Relaxed structures: amorphous Al63La30Ti7 oxide

A learned potential made each cell by melting and quenching, and DFT then relaxed it at 0 K.

A cell of the glass, with its volume free (Al24La12O60Ti3), relaxed in r2SCAN+rVV10:
99
Lattice="10.7973 0 0 0 10.7973 0 0 0 10.7973" pbc="T T T"
Ti 0.731 9.621 0.054
O 9.816 10.115 0.12
Ti 0.546 1.876 0.227
O 2.51 6.692 0.35
La 8.153 2.705 0.425
O 7.707 8.266 0.418
O 4.878 7.711 0.549
Al 6.123 8.941 0.669
La 5.246 5.352 0.818
O 2.876 9.694 0.925
O 3.563 3.573 1.219
La 0.561 5.391 1.16
Al 3.3 7.999 1.244
O 10.387 3.191 1.516
O 9.203 6.286 1.619
O 0.622 8.554 1.668
O 0.814 0.768 1.871
O 7.999 1.004 1.986
Al 2.412 0.108 2.229
O 6.925 4.017 2.335
O 6.052 9.381 2.385
O 3.634 1.286 2.591
Al 8.133 5.342 2.586
La 9.467 9.939 2.578
Al 3.609 3.039 2.917
O 6.694 6.326 2.986
O 3.173 7.794 3
O 4.227 5.28 3.093
La 6.08 0.964 3.241
Al 1.361 8.17 3.229
O 1.218 6.306 3.4
Al 6.627 8.036 3.397
Al 5.826 4.739 3.694
O 2.217 9.922 3.718
La 10.549 2.913 3.945
O 9.123 4.722 3.868
O 5.093 3.052 3.962
O 2.299 3.731 3.971
Al 2.741 5.612 3.962
O 8.172 8.472 4.065
O 0.062 8.55 4.327
O 10.132 0.641 4.496
Ti 3.838 9.096 4.487
O 5.377 8.025 4.619
O 4.693 10.629 5.004
O 7.413 10.703 5.036
La 10.033 6.466 5.164
O 5.961 4.927 5.437
Al 8.885 0.655 5.723
O 0.442 4.36 5.685
O 2.814 5.684 5.8
Al 7.823 9.055 5.816
Al 5.402 3.307 5.932
Al 2.164 3.845 5.922
O 2.99 8.335 5.855
O 6.535 1.925 5.961
La 0.829 9.968 6.053
Al 5.869 0.197 6.327
O 3.731 2.987 6.293
O 7.872 7.336 6.278
O 9.118 2.164 6.554
La 5.348 6.916 6.64
O 9.181 9.981 6.713
Al 2.223 7.019 6.976
O 0.618 7.777 6.952
O 6.454 9.429 7.026
O 1.585 2.633 7.173
O 2.42 0.075 7.439
Al 7.632 2.536 7.441
Al 3.113 1.723 7.483
O 9.755 5.872 7.487
O 4.834 0.829 7.654
O 5.961 3.469 7.744
Al 8.245 6.647 7.816
La 10.64 3.777 8.175
O 6.67 6.074 8.285
O 3.516 7.478 8.266
O 1.521 5.922 8.367
O 8.306 3.753 8.59
Al 10.785 7.066 8.63
O 7.192 1.33 8.704
Al 5.511 2.055 8.892
O 8.937 7.741 8.998
Al 6.793 4.51 9.092
La 3.597 10 9.196
La 8.073 9.99 9.221
O 3.707 2.098 9.257
Al 2.861 6.31 9.455
O 0.918 8.472 9.494
O 3.875 4.91 9.646
O 9.953 1.932 9.935
O 10.277 6.051 10.109
O 1.5 0.447 10.179
O 6 3.249 10.232
O 5.824 10.13 10.217
O 1.427 3.404 10.318
Al 3.196 3.407 10.304
O 7.453 5.394 10.608
Al 8.651 6.782 10.742

A cell of the glass, with its volume free (Al25La11O60Ti3), relaxed in r2SCAN+rVV10:
99
Lattice="11.0111 0 0 0 11.0111 0 0 0 11.0111" pbc="T T T"
O 3.621 3.188 0.012
Ti 3.863 9.686 0.063
O 8.747 9.063 0.305
O 7.723 1.133 0.505
Al 6.07 0.686 0.568
Al 8.442 5.513 0.698
O 7.378 4.066 0.78
Al 8.433 2.689 0.946
O 0.993 3.352 0.869
O 2.677 8.712 0.905
O 5.398 10.115 1.006
La 1.177 1.034 1.053
Al 10.217 9.507 1.084
O 10.016 5.184 1.45
La 5.118 4.251 1.644
La 6.996 8.383 1.706
O 10.139 0.087 1.879
O 5.432 1.685 1.865
Al 0.637 4.71 1.884
O 1.766 6.051 2
Al 1.711 7.78 1.988
O 7.767 6.298 2.13
O -0.001 8.342 2.183
O 8.906 2.63 2.638
Al 9.281 0.982 3.134
O 1.876 0.334 3.253
O 4.816 5.925 3.332
O 7.65 0.324 3.384
Al 6.108 1.198 3.399
O 0.541 4.209 3.586
La 9.029 4.917 3.637
O 2.341 8.212 3.57
O 8.777 9.01 3.725
O 3.312 3.721 3.937
Al 10.363 8.292 3.899
O 6.123 2.748 4.215
O 6.258 8.299 4.241
Al 1.948 9.826 4.187
La 2.478 5.938 4.404
La 1.365 2.28 4.534
O 10.165 1.223 4.619
Ti 7.294 9.79 4.604
O 5.537 11.004 4.558
Ti 5.736 6.585 4.716
O 10.416 6.708 4.699
O 0.337 9.405 4.834
Al 4.614 3.228 4.932
O 7.129 5.446 5.075
O 2.952 10.137 5.572
Al 4.35 0.122 5.834
O 4.26 6.848 5.801
O 3.884 1.878 5.885
O 9.956 4.171 6.059
La 7.618 2.939 6.205
O 7.916 10.02 6.196
Al 10.508 5.932 6.318
O 5.14 4.07 6.391
La 10.188 10.675 6.409
O 1.216 5.878 6.79
O 0.917 2.063 6.885
Al 10.49 3.006 7.321
La 3.375 8.475 7.389
O 4.866 10.388 7.354
O 9.278 1.731 7.507
O 6.067 1.754 7.478
Al 4.53 2.672 7.505
O 9.406 6.506 7.537
Al 5.787 5.052 7.836
O 7.455 4.418 7.962
O 1.428 10.471 8.095
Al 1.662 1.184 8.247
O 5.91 6.719 8.315
Al 5.968 0.258 8.41
O 3.3 1.776 8.45
Al 1.644 6.115 8.527
O 9.923 9.564 8.492
Al 8.926 5.184 8.602
O 10.332 4.081 8.71
O 4.682 3.963 8.761
O 3.399 6.273 8.772
O 1.236 7.797 8.82
La 7.948 8.167 9.038
O 7.334 10.459 9.031
Al 0.528 9.335 9.148
O 0.789 1.807 9.616
O 1.626 4.684 9.626
O 4.216 8.718 9.594
La 9.218 0.55 9.788
Al 4.926 7.004 9.828
Al 3.451 4.669 9.917
O 5.376 0.973 9.981
Al 3.81 1.733 10.139
O 8.664 6.035 10.087
Al 0.278 3.45 10.188
O 3.011 0.303 10.82
O 9.729 2.685 10.816
O 6.316 7.647 10.75
O 0.289 10.022 10.78
O 4.452 5.702 10.983

A cell of the glass, with its volume free (Al24La12O58Ti2), relaxed in r2SCAN+rVV10:
96
Lattice="10.694 0 0 0 10.694 0 0 0 10.694" pbc="T T T"
O 4.497 1.304 0.327
O 2.99 4.693 0.272
La 3.053 9.398 0.42
La 7.33 3.449 0.482
O 9.649 7.569 0.492
Al 3.959 6.127 0.62
O 1.674 1.114 0.737
Al 5.943 0.647 1.104
O 5.547 5.428 1.073
La 6.972 7.557 1.054
O 10.5 5.339 1.463
O 3.056 7.197 1.7
O 5.378 9.788 1.746
La 3.256 2.785 1.762
La 10.663 1.183 2.113
O 6.53 1.798 2.341
O 7.713 5.248 2.284
Al 9.393 4.767 2.637
La 10.581 7.705 2.635
O 1.274 9.717 2.555
O 9.018 3.031 2.777
O 1.295 3.052 2.803
Al 5.983 5.288 2.874
O 8.275 8.28 2.908
O 4.706 4.046 3.21
O 5.29 6.914 3.202
O 8.719 0.325 3.444
Al 4.846 9.809 3.426
Al 7.845 1.875 3.52
Al 3.374 6.97 3.455
O 3.824 0.587 3.628
O 1.647 6.6 3.736
O 3.542 8.721 3.988
Al 7.938 9.539 4.05
O 9.884 5.758 4.085
Ti 2.04 10.037 4.164
O 6.226 9.615 4.431
O 1.086 1.084 4.467
Al 1.485 2.84 4.519
O 6.448 4.967 4.715
Al 0.827 5.72 4.951
O 3.713 5.826 5.029
O 3.12 2.858 5.106
Ti 4.829 4.032 5.089
Al 4.039 1.349 5.238
O 8.087 2.21 5.23
O 0.972 9.197 5.241
O 0.598 4.029 5.397
La 5.777 7.329 5.535
O 5.479 2.315 5.572
La 8.682 4.485 5.682
O 8.631 9.403 5.656
La 9.98 0.617 5.974
O 3.667 10.598 6.189
O 1.386 6.494 6.482
O 7.778 7.013 6.623
Al 3.315 5.895 6.805
O 4.824 4.791 6.957
Al 7.977 8.881 7.216
O 4.066 7.408 7.321
O 6.093 9.063 7.352
O 0.836 0.16 7.492
La 7.146 1.958 7.454
O 9.622 2.59 7.526
La 1.932 8.844 7.517
Al 4.756 10.26 7.53
O 9.764 5.394 7.562
O 7.515 4.292 7.848
Al 0.754 5.745 8.024
O 8.175 10.594 7.987
O 5.132 1.121 8.159
O 2.472 5.149 8.157
Al 5.892 4.841 8.347
Al 8.252 6.391 8.278
O 8.981 8.107 8.531
Al 9.438 3.911 8.77
O 6.395 6.481 8.795
Al 5.291 8.024 8.845
O 3.931 9.484 8.849
O 2.72 2.488 9.233
O 0.519 6.94 9.314
La 0.402 1.197 9.389
Al 4.407 2.069 9.417
O 5.513 3.482 9.419
O 0.458 4.38 9.442
Al 2.234 4.121 9.52
Al 7.86 10.288 9.735
O 8.713 5.401 9.822
Al 10.225 8.577 9.83
O 1.173 9.364 9.753
O 6.676 8.966 9.937
O 9.149 2.733 10.115
O 4.395 7.431 10.258
O 9.49 10.17 10.396
O 7.095 0.954 10.53
Al 10.27 5.94 10.548

A cell of the glass, with its volume free (Al25La11O60Ti3), relaxed in r2SCAN+rVV10:
99
Lattice="10.9339 0 0 0 10.9339 0 0 0 10.9339" pbc="T T T"
Ti 9.374 7.203 0.057
O 8.933 8.984 0.096
Al 10.405 1.395 0.363
O 9.949 5.157 0.511
Al 2.433 10.929 0.579
O 0.283 7.738 0.654
O 5.905 8.862 0.688
Al 7.444 9.712 0.686
O 3.829 6.263 0.883
O 8.99 2.287 1.156
O 5.487 4.178 1.168
La 6.764 2.099 1.577
La 1.598 5.717 1.782
O 10.62 0.682 2.031
La 6.564 6.778 2.014
O 8.873 6.974 1.961
Al 9.273 5.203 2.127
La 3.842 8.779 2.29
O 7.967 10.083 2.318
O 2.413 10.654 2.309
La 10.394 9.314 2.358
Al 4.662 4.281 2.731
Al 9.584 1.902 2.81
O 2.933 4.185 2.971
O 7.906 4.547 2.963
O 5.569 0.285 3.204
O 1.984 7.608 3.203
O 10.541 5.432 3.298
O 5.571 2.956 3.397
O 10.843 2.867 3.503
O 5.817 8.517 3.473
Al 6.782 9.984 3.643
O 8.089 2.018 3.696
O 5.087 5.72 3.664
La 1.529 1.137 4.078
Al 5.108 1.564 4.286
O 10.326 7.889 4.309
Al 7.875 3.558 4.643
O 10.772 10.6 4.577
Al 0.089 4.214 4.661
O 7.556 6.827 4.654
Al 1.109 7.408 4.714
Ti 9.274 6.396 4.815
O 3.582 2.112 4.905
Al 6.047 6.042 5.138
O 7.676 10.315 5.125
O 1.148 5.691 5.173
O 9.353 4.508 5.335
La 3.187 4.601 5.386
O 6.519 4.38 5.552
O 1.15 3.133 5.7
O 5.656 1.227 5.965
O 1.425 8.517 5.988
Al 7.333 0.699 6.236
La 9.833 9.511 6.219
O 2.668 0.291 6.303
O 8.081 2.372 6.274
O 4.787 6.503 6.269
O 9.625 6.972 6.534
Al 3.937 1.506 6.68
Al 2.12 9.744 6.982
O 3.695 3.293 7.249
Al 1.125 2.697 7.388
O 10.566 1.729 7.63
Al 9.087 2.689 7.708
Al 4.259 7.404 7.677
O 7.894 10.847 7.721
La 6.108 3.698 7.756
O 7.457 5.885 7.878
Al 9.182 5.968 7.892
O 3.381 8.951 7.912
O 0.712 9.984 8.113
O 1.123 4.223 8.218
O 9.561 4.284 8.317
O 4.612 1.226 8.394
O 3.038 6.367 8.394
O 1.912 1.638 8.605
O 5.621 7.901 8.689
O 7.767 2.384 8.894
Al 0.408 0.6 8.978
Al 2.504 4.854 9.009
Al 6.598 6.568 9.222
O 10.083 6.712 9.248
Al 8.049 0.692 9.285
Al 3.419 2.003 9.478
O 5.502 5.237 9.484
La 1.472 7.95 9.602
La 4.922 9.994 9.625
O 9.698 0.626 9.827
Ti 10.794 4.493 9.864
O 3.471 3.733 10.01
O 1.439 5.499 10.319
O 0.143 2.908 10.53
O 7.008 0.18 10.611
O 7.587 6.677 10.644
O 0.942 0.351 10.719
O 3.714 1.023 10.904
Al 4.524 4.938 10.876
O 2.984 9.325 10.899

A cell of the glass, with its volume free (Al24La12O60Ti3), relaxed in r2SCAN+rVV10:
99
Lattice="11.0369 0 0 0 11.0369 0 0 0 11.0369" pbc="T T T"
O 4.124 2.639 0.172
O 0.977 6.825 0.216
Al 9.239 2.94 0.495
Al 0.114 8.287 0.524
Al 4.033 6.651 0.596
O 8.315 7.081 0.553
O 1.519 1.513 0.661
O 1.209 9.687 0.743
O 5.703 0.654 0.807
O 3.837 8.336 0.87
O 8.119 10.627 0.887
O 8.433 4.043 1.54
O 10.123 1.841 1.582
Al 2.575 9.154 1.749
La 5.792 9.623 1.748
O 1.287 3.813 1.928
Al 0.753 2.158 2.088
O 3.548 5.809 2.06
O 10.456 7.955 2.148
La 5.121 2.589 2.249
Al 8.745 7.536 2.182
O 3.505 10.452 2.441
O 6.063 4.631 2.741
La 9.311 0.051 2.828
Al 2.204 4.891 2.925
O 7.963 8.93 2.906
Al 7.811 4.755 2.979
O 5.56 7.47 3.081
O 1.956 8.353 3.152
Al 4.927 5.828 3.252
O 8.1 6.462 3.391
O 1.413 1.273 3.514
Al 0.481 7.524 3.576
O 3.462 3.923 3.707
Al 2.915 0.356 3.79
O 1.123 5.893 3.857
O 7.551 1.209 4.075
O 4.334 1.327 4.105
Al 6.967 8.021 4.12
O 5.981 9.668 4.318
O 10.09 1.986 4.423
O 8.072 4.062 4.574
O 10.756 10.386 4.557
La 3.808 8.439 4.815
Al 0.333 0.95 4.972
Al 8.537 2.452 5.028
O 4.584 5.93 4.973
O 10.547 7.751 5.03
Al 6.988 10.903 5.057
O 2.65 10.477 5.235
Al 3.941 4.349 5.355
Al 10.013 9.306 5.741
Al 4.696 1.54 5.784
O 6.966 7.594 5.825
O 8.328 9.98 5.762
O 5.22 3.256 5.965
O 6.05 0.556 6.366
O 2.505 4.191 6.353
La 0.675 5.907 6.352
O 2.45 7.432 6.406
La 7.478 5.511 6.489
O 0.604 1.111 6.662
O 8.42 2.436 6.807
O 3.53 1.502 7.084
O 4.417 9.146 7.161
O 9.573 5.387 7.359
O 10.609 9.324 7.383
Al 2.804 3.012 7.612
La 6.686 9.284 7.623
La 2.186 10.564 7.57
Al 3.543 7.74 7.738
La 6.431 2.434 8.042
O 4.78 6.521 8.006
La 10.295 2.021 8.347
O 1.456 2.715 8.662
O 4.06 3.739 8.677
O 0.925 5.815 8.724
O 7.695 7.268 8.742
O 6.643 4.649 8.753
O 2.499 8.261 9.026
Al 10.115 9.776 8.988
O 8.526 10.628 8.987
Ti 4.975 5.237 9.206
O 5.833 0.683 9.352
O 0.299 11.019 9.446
La 9.799 5.899 9.583
Al 1.861 6.84 9.756
O 3.102 0.136 9.975
O 10.197 8.476 10.134
O 10.315 3.67 10.31
O 3.243 5.823 10.287
Ti 7.467 0.276 10.439
O 8.192 1.979 10.366
Ti 7.012 7.455 10.377
O 6.444 9.136 10.359
Al 4.511 1.024 10.533
La 1.966 3.693 10.632
Al 1.521 0.095 10.731
O 5.606 6.286 10.864

A cell of the glass, with its volume free (Al26La12O61Ti2), relaxed in r2SCAN+rVV10:
101
Lattice="10.9342 0 0 0 10.9342 0 0 0 10.9342" pbc="T T T"
La 10.339 9.72 0.528
La 10.598 2.466 0.641
Al 7.282 0.789 0.782
La 0.169 5.959 0.932
O 7.121 8.08 0.978
O 5.58 1.33 1.127
O 2.68 1.534 1.158
Al 2.868 3.288 1.242
O 7.105 3.782 1.234
Al 4.028 0.446 1.359
O 3.871 7.532 1.361
O 4.468 3.794 1.642
O 8.188 10.387 1.579
La 5.473 5.956 1.832
O 1.359 9.713 2.02
Al 5.873 2.803 2.209
O 9.973 7.861 2.189
O 1.655 4.071 2.26
Al 8.202 7.839 2.305
Al 8.068 4.431 2.569
O 7.481 1.603 2.653
O 7.939 6.158 2.707
O 10.185 0.547 2.831
O 9.671 3.813 2.765
O 4.078 10.548 2.874
La 3.066 8.359 3.225
Ti 8.181 0.113 3.308
O 1.148 6.594 3.289
Al 0.688 10.576 3.409
O 6.576 4.149 3.572
Al 2.076 5.089 3.658
O 8.123 8.922 3.749
O 5.104 2.159 3.791
O 3.685 5.766 3.79
Al 10.729 7.612 3.779
Al 4.858 0.463 4.164
O 5.506 7.536 4.19
O 0.265 9.187 4.436
O 6.365 10.512 4.441
O 1.385 0.792 4.549
La 10.401 2.496 4.459
Al 6.613 8.763 4.715
O 8.761 0.744 5.142
Ti 6.002 3.266 5.095
O 1.504 4.366 5.155
O 10.024 6.942 5.23
Al 4.526 6.43 5.263
O 7.915 3.217 5.552
O 3.129 7.617 5.588
O 3.979 0.28 5.653
O 4.966 4.617 5.871
Al 2.259 0.558 6.076
La 9.375 9.519 6.056
La 8.28 5.649 6.233
O 7.401 8.186 6.207
O 6.009 1.781 6.285
Al 7.789 1.584 6.481
O 10.726 3.103 6.713
Al 1.519 3.531 6.709
La 1.005 6.645 6.832
Al 5.402 0.179 6.917
Al 3.354 8.763 6.942
O 5.08 9.302 6.879
O 5.37 6.716 7.009
O 10.804 0.332 7.121
O 2.303 2.02 7.069
O 2.117 10.053 7.127
O 7.287 10.894 7.431
Al 6.267 8.154 7.64
Al 5.278 5.06 7.656
O 6.941 4.594 7.811
O 10.66 8.481 7.79
Al 10.41 1.87 7.91
O 1.709 4.743 7.927
O 9.706 6.017 7.927
O 8.635 1.938 8.064
O 2.726 7.67 8.152
Al 0.354 10.071 8.36
O 4.678 0.458 8.498
Al 9.533 7.509 8.84
O 7.759 7.807 8.797
O 4.225 4.583 8.895
Al 8.189 0.444 9.077
O 9.593 10.323 9.249
O 0.29 1.867 9.437
Al 2.603 4.832 9.448
O 5.469 8.554 9.379
La 2.615 1.297 9.468
Al 5.325 10.313 9.708
O 1.304 10.11 9.838
La 7.709 4.093 9.91
O 6.895 10.819 10.181
Al 6.755 7.617 10.292
La 2.874 8.265 10.32
O 10.196 7.629 10.439
O 2.258 3.477 10.527
O 6.383 5.943 10.489
O 1.964 6.131 10.451
O 8.503 1.655 10.723
O 9.823 4.385 10.868
O 4.016 10.4 10.855
